Relaxed structures: P4/nmm BaHBr(001) on P4/nmm BaHCl(001)

1 cell of BaHBr(001) on 1 of BaHCl(001), with [010] along [100]; the film is strained by −3.3% and −3.3% in the plane and +4.3% along its normal. The learned potential PET-MAD placed the film on the substrate, for up to three pairs of terminations. DFT then relaxed up to 6 Å on each side of the interface, with the rest of the substrate held and the rest of the film rigid, and the same atoms of each slab alone.

The interface (12 Ba, 6 Br, 6 Cl and 12 H atoms), relaxed in r2SCAN+rVV10:
36
Lattice="4.369 0 0 0 4.369 0 0 0 56" pbc="T T F"
Cl 2.185 0.002 6.825
Ba 0.003 2.184 7.863
H 2.18 2.182 9.357
H 4.368 4.366 9.357
Ba 2.181 0.002 10.845
Cl 0 2.185 11.837
Cl 2.185 0 14.04
Ba 0 2.185 15.035
H 0 0 16.532
H 2.185 2.185 16.532
Ba 2.185 0 18.029
Cl 0 2.185 19.025
Cl 2.185 0 21.227
Ba 4.368 2.185 22.215
H 4.368 0.001 23.712
H 2.183 2.185 23.712
Ba 2.183 0.001 25.197
Cl 4.366 2.185 26.263
Br 2.182 0.007 28.514
Ba 4.366 2.192 29.615
H 4.364 0.008 31.122
H 2.182 2.188 31.122
Ba 2.18 0.004 32.615
Br 4.364 2.188 33.796
Br 2.18 0.004 36.079
Ba 4.364 2.188 37.259
H 4.361 0.004 38.765
H 2.181 2.188 38.767
Ba 2.179 0.003 40.273
Br 4.364 2.188 41.453
Br 2.18 0.004 43.736
Ba 4.362 2.191 44.91
H 4.362 0.004 46.41
H 2.178 2.187 46.411
Ba 2.18 0.006 47.901
Br 4.365 2.191 49.178

The strained slab of P4/nmm BaHBr(001) alone (6 Ba, 6 Br and 6 H atoms), relaxed in r2SCAN+rVV10:
18
Lattice="4.369 0 0 0 4.369 0 0 0 34.56" pbc="T T F"
Br 2.175 0.002 6.901
Ba 4.36 2.188 8.137
H 4.359 0.001 9.638
H 2.175 2.186 9.638
Ba 2.175 0.002 11.132
Br 4.359 2.186 12.307
Br 2.176 0.002 14.591
Ba 4.36 2.186 15.77
H 4.357 0.002 17.277
H 2.177 2.185 17.278
Ba 2.175 0.001 18.784
Br 4.359 2.186 19.964
Br 2.176 0.002 22.248
Ba 4.357 2.188 23.421
H 4.358 0.002 24.921
H 2.174 2.184 24.922
Ba 2.176 0.004 26.413
Br 4.361 2.189 27.689
